Relaxed surfaces of SrSm2Se4 (I-42d)

Miller indices refer to the conventional cell with roughly a = 8.8 Å, c = 8.8 Å. A slab's termination, or an adsorbate's site, needn't be the most stable one. Unless it was free, the lattice is the bulk crystal's, which may come from another functional.

A (100) slab (24 Se, 12 Sm and 6 Sr atoms), relaxed in r2SCAN with the first 16 atoms held:
42
Lattice="8.9565 0 0 0 8.982 0 0 0 28.9329" pbc="T T F"
Se 2.783 0.667 12.221
Se 3.934 3.824 12.221
Sm 3.359 6.736 12.666
Se 0.544 6.053 13.117
Se 6.173 7.419 13.117
Sr 0 0 13.783
Sr 6.717 4.491 13.783
Se 6.173 1.562 14.45
Se 0.544 2.929 14.45
Sm 3.359 2.245 14.9
Se 3.934 5.158 15.346
Se 2.783 8.315 15.346
Sm 1.12 5.608 16.029
Sm 5.598 7.865 16.029
Se 7.261 5.158 16.712
Se 8.412 8.315 16.712
Se 7.05 5.367 7.8
Sm 7.683 2.773 8.453
Se 5.1 1.676 8.611
Se 1.553 2.758 8.589
Sr 4.185 4.588 9.003
Sr 2.405 8.929 9.254
Se 1.643 6.048 10.029
Se 4.886 7.386 10.113
Sm 7.693 6.55 10.329
Se 8.388 0.417 10.617
Se 7.3 3.737 11.052
Sm 5.619 1.024 11.345
Sm 1.225 3.377 11.391
Sm 7.837 2.247 16.772
Se 5.078 1.669 17.547
Se 1.639 2.824 17.549
Sr 4.356 4.545 18.501
Sr 2.358 8.929 18.502
Sm 7.836 6.734 19.116
Se 1.596 5.94 19.202
Se 5.121 7.535 19.193
Se 8.606 0.491 20.192
Sm 5.847 1.299 20.177
Sm 0.868 3.192 20.179
Se 7.064 3.999 20.195
Se 3.357 2.24 20.986

A (100) slab (24 Se, 12 Sm and 6 Sr atoms), relaxed in r2SCAN:
42
Lattice="8.9565 0 0 0 8.982 0 0 0 28.9329" pbc="T T F"
Sr 0.063 0.431 7.866
Se 6.156 1.157 8.345
Se 0.855 3.173 8.313
Se 2.725 8.414 9.127
Sm 3.543 2.287 9.226
Se 4.01 5.126 9.323
Sm 1.236 5.574 10.028
Sm 5.524 7.712 9.979
Se 7.311 5.16 10.558
Se 8.408 8.278 10.561
Sm 7.812 2.297 10.996
Se 5.045 1.576 11.621
Se 1.694 2.872 11.607
Sr 2.214 8.938 12.217
Sr 4.52 4.507 12.284
Se 1.717 6.006 12.879
Se 5.04 7.439 12.854
Sm 7.857 6.695 13.169
Se 7.28 3.817 13.743
Se 8.402 0.605 13.751
Sm 5.598 1.077 14.466
Sm 1.12 3.326 14.466
Se 2.793 0.605 15.182
Se 3.916 3.817 15.19
Sm 3.339 6.695 15.764
Se 0.522 6.006 16.054
Se 6.155 7.439 16.079
Sr 6.675 4.507 16.649
Sr 0.025 8.938 16.716
Se 6.15 1.576 17.312
Se 0.545 2.872 17.326
Sm 3.384 2.297 17.937
Se 3.885 5.16 18.375
Se 2.788 8.278 18.372
Sm 1.003 5.574 18.904
Sm 5.672 7.712 18.954
Se 7.186 5.126 19.61
Sm 7.653 2.287 19.707
Se 8.47 8.414 19.806
Se 5.04 1.157 20.588
Se 1.384 3.173 20.62
Sr 2.176 0.431 21.067

A (100) slab (24 Se, 12 Sm and 6 Sr atoms), relaxed in r2SCAN with the first 17 atoms held:
42
Lattice="8.9565 0 0 0 8.982 0 0 0 28.4875" pbc="T T F"
Se 2.783 0.667 11.776
Se 3.934 3.824 11.776
Sm 3.359 6.736 12.221
Se 0.544 6.053 12.671
Se 6.173 7.419 12.671
Sr 0 0 13.338
Sr 6.717 4.491 13.338
Se 6.173 1.562 14.005
Se 0.544 2.929 14.005
Sm 3.359 2.245 14.455
Se 3.934 5.158 14.9
Se 2.783 8.315 14.9
Sm 1.12 5.608 15.583
Sm 5.598 7.865 15.583
Se 7.261 5.158 16.267
Se 8.412 8.315 16.267
Sm 7.837 2.245 16.712
Se 5.146 1.697 8.103
Se 1.571 2.794 8.103
Sm 7.837 2.245 8.247
Sr 4.117 4.501 8.819
Sr 2.6 8.972 8.819
Se 1.585 6.146 9.451
Se 5.132 7.327 9.451
Se 8.438 0.551 10.299
Se 7.236 3.94 10.299
Sm 7.837 6.736 10.356
Sm 5.548 1.044 11.142
Sm 1.169 3.447 11.142
Se 4.986 1.68 17.033
Se 1.731 2.811 17.033
Sr 4.456 4.671 17.954
Sr 2.261 8.802 17.954
Se 1.58 5.944 18.398
Se 5.137 7.529 18.398
Sm 7.837 6.736 18.712
Se 8.237 0.604 19.444
Se 7.437 3.887 19.444
Sm 5.367 1.549 19.937
Sm 1.35 2.942 19.937
Se 2.821 0.603 20.691
Se 3.896 3.888 20.691

A (321) slab (40 Se, 20 Sm and 10 Sr atoms), relaxed in r2SCAN with the first 31 atoms held:
70
Lattice="7.7713 0 0 -2.6394 19.3704 0 0 0 28.8593" pbc="T T F"
Sr 5.161 11.08 11.975
Se 1.621 2.881 12.13
Se 0.282 12.578 12.126
Se 5.38 4.604 12.53
Sr -1.334 19.037 12.575
Se 0.316 6.964 12.734
Sm -1.327 14.887 13.171
Se 6.685 1.154 13.752
Sm 2.558 17.999 13.78
Se 4.168 13.204 13.929
Sm 3.893 2.604 14.072
Sm 5.169 7.454 14.079
Se -0.846 9.8 14.113
Se 3.04 9.793 14.091
Sr 0 4.165 14.376
Se 2.892 5.663 14.526
Se 1.591 15.336 14.53
Se 5.351 17.06 14.93
Sr 1.276 12.121 14.976
Se 2.926 0.049 15.134
Sm 1.283 7.972 15.571
Sm 5.168 11.084 16.18
Se -1.116 13.61 16.152
Se 6.778 6.289 16.329
Sm 0.008 0.539 16.479
Se 1.764 2.885 16.513
Se 5.65 2.878 16.491
Sm 3.863 15.06 16.473
Sr -0.029 16.62 16.776
Se 4.201 8.421 16.93
Se 2.863 18.119 16.926
Se 0.315 18.794 7.951
Se 1.357 15.014 8.825
Se 4.437 4.012 9.231
Se 0.64 4.416 9.29
Sm 0.153 12.442 9.331
Sm 2.488 1.905 9.393
Sm -1.001 16.693 9.452
Sr 2.61 17.99 9.554
Se 0.065 0.238 9.727
Se -0.683 9.716 9.691
Sr 6.375 6.588 10.041
Se 2.785 11.603 10.095
Se 5.59 14.002 10.184
Sm 6.554 2.613 10.769
Sm 2.661 5.383 11.292
Se 3.911 7.965 11.279
Sm 2.694 14.287 11.429
Se 4.223 0.791 11.516
Sm 1.328 9.597 11.712
Se 4.359 16.705 11.712
Se 0.526 16.76 11.781
Se 0.257 10.143 17.342
Sr 3.707 5.325 17.423
Se 2.906 12.405 17.393
Sm 3.917 0.974 17.795
Sm -0.475 4.148 18.482
Sm 6.502 8.031 18.68
Se -0.943 18.855 18.673
Se 1.321 6.697 18.802
Sm 0.006 12.893 18.849
Se 1.926 15.297 18.966
Se 5.713 15.092 19.186
Sr 2.589 9.563 19.267
Se 6.363 1.422 19.412
Se 5.457 10.949 19.497
Sr 4.178 17.73 19.644
Se 5.461 5.699 19.897
Sm 3.685 13.224 19.946
Se 1.508 11.823 21.01

A (110) slab (32 Se, 16 Sm and 8 Sr atoms), relaxed in r2SCAN with the first 18 atoms held:
56
Lattice="7.7713 0 0 -2.5512 14.6397 0 0 0 28.1624" pbc="T T F"
Se -0.816 5.57 12.482
Se 3.069 5.57 12.505
Se -2.092 12.889 12.505
Se 1.794 12.889 12.482
Sm 2.588 0.455 13.283
Sm 5.198 7.775 13.283
Se 0.311 2.294 13.448
Se 2.921 9.614 13.448
Sr 5.191 3.66 14.081
Sr 0.029 10.98 14.081
Se 5.506 0.477 14.715
Se 0.345 7.797 14.715
Sm 1.312 5.035 14.879
Sm 3.922 12.355 14.879
Se 2.799 2.64 15.681
Se 4.104 6.3 15.657
Se 5.409 9.959 15.681
Se -1.057 13.619 15.657
Sr 5.016 14.397 7.945
Se -1.948 11.538 8.249
Se 3.18 4.117 8.323
Sm -1.166 8.821 8.926
Sm 3.967 1.595 9.028
Se 2.515 13.576 9.139
Se 6.641 2.434 9.245
Se -0.084 6.291 9.161
Se 1.436 9.857 9.303
Se 1.599 0.413 10.201
Sm 5.155 5.108 10.156
Se 4.208 7.834 10.226
Sm 0.025 12.215 10.253
Sr 1.199 3.792 10.684
Sr 3.844 10.984 10.726
Sm 1.364 7.783 11.574
Sm 6.484 0.456 11.737
Se 4.171 2.299 11.701
Se -0.991 9.642 11.652
Sm 0.016 1.383 16.433
Se 6.795 4.15 16.479
Se 1.651 11.509 16.507
Sm 2.588 8.643 16.564
Sr 6.443 7.422 17.425
Sr 3.885 0.087 17.471
Se 1.647 6 17.888
Sm 3.968 4.219 17.967
Sm -1.273 11.342 17.969
Se 4.232 13.261 18.023
Se 0.57 9.241 18.846
Se 5.889 1.925 18.929
Se 1.94 2.212 19.032
Se 4.446 9.467 18.982
Sm -0.136 4.208 19.164
Sm 2.377 11.286 19.228
Se 5.437 5.719 19.827
Se 0.171 13.027 19.92
Sr 0.302 0.138 20.219

A (112) slab (24 Se, 12 Sm and 6 Sr atoms), relaxed in r2SCAN with the first 18 atoms held:
42
Lattice="7.7713 0 0 0 12.7024 0 0 0 26.0938" pbc="T T F"
Se 6.306 1.576 11.044
Se 2.421 7.951 11.044
Se 1.023 3.809 11.39
Se 4.909 5.718 11.39
Se 3.456 11.103 11.774
Se 7.341 11.126 11.774
Sm 1.327 0.798 12.309
Sm 5.213 8.729 12.309
Se 3.599 2.542 13.207
Sm 6.517 3.974 13.228
Sm 2.632 5.553 13.228
Se 7.485 6.985 13.207
Sr 5.22 0 13.684
Sr 1.334 9.527 13.684
Se 7.611 1.599 14.704
Se 3.726 7.927 14.704
Se 6.214 10.16 15.05
Se 2.328 12.069 15.05
Se 3.037 9.667 7.783
Se 6.923 12.562 7.783
Se 5.94 4.63 8.133
Se 2.054 4.897 8.133
Sm 0.006 2.555 8.752
Sm 3.892 6.971 8.752
Sm 0.881 10.756 9.241
Sm 4.766 11.473 9.241
Se 2.299 0.673 9.445
Se 6.185 8.854 9.445
Sr 3.902 3.213 9.9
Sr 0.017 6.314 9.9
Se 4.818 4.7 15.819
Se 0.932 4.827 15.819
Sm 2.638 2.183 15.956
Sm 6.524 7.344 15.956
Sm 3.933 10.289 16.778
Sm 0.047 11.94 16.778
Se 5.056 0.347 17.163
Se 1.17 9.18 17.163
Sr 6.736 2.905 17.316
Sr 2.85 6.622 17.316
Se 1.274 1.294 18.304
Se 5.16 8.233 18.304

A (211) slab (24 Se, 12 Sm and 6 Sr atoms), relaxed in r2SCAN with the first 18 atoms held:
42
Lattice="7.7713 0 0 -0.0294 12.6844 0 0 0 26.3889" pbc="T T F"
Se 4.197 2.468 11.142
Se 0.316 8.798 11.148
Se 1.621 4.674 11.329
Se 5.38 6.443 11.395
Se 3.04 11.833 11.946
Se 6.925 11.844 11.966
Sr 1.305 1.602 12.374
Sm 5.169 9.534 12.376
Se 6.685 3.286 13.248
Se 2.892 7.86 13.155
Sm 3.893 4.771 13.288
Sr 0 6.36 13.29
Sm 1.283 10.325 13.744
Sm 5.198 0.812 13.753
Se 2.926 2.462 14.814
Se 6.778 8.816 14.807
Se 4.201 11.023 14.994
Se 0.219 0.106 15.06
Se 2.887 0.407 7.882
Se 4.441 5.151 8.314
Se 0.661 5.558 8.269
Sr 6.296 7.558 8.733
Sm 2.466 3.172 8.849
Se 3.997 9.535 9.41
Se 0.04 1.536 9.453
Sr 5.142 12.667 9.639
Sm 1.461 11.428 9.747
Sm 2.632 7.003 10.088
Sm 6.549 4.029 10.201
Se 5.441 5.665 15.477
Se 1.677 5.599 16.027
Sr 3.608 8.093 16.161
Sm 0.063 3.12 16.503
Sm 6.493 10.977 16.821
Se 5.495 1.251 16.963
Sr 2.608 12.634 17.045
Se 1.297 9.774 17.102
Sm 4.023 3.742 17.288
Sm 7.199 7.078 17.311
Se 5.411 8.961 18.432
Se 1.849 2.414 18.509
Se 6.446 4.641 18.597
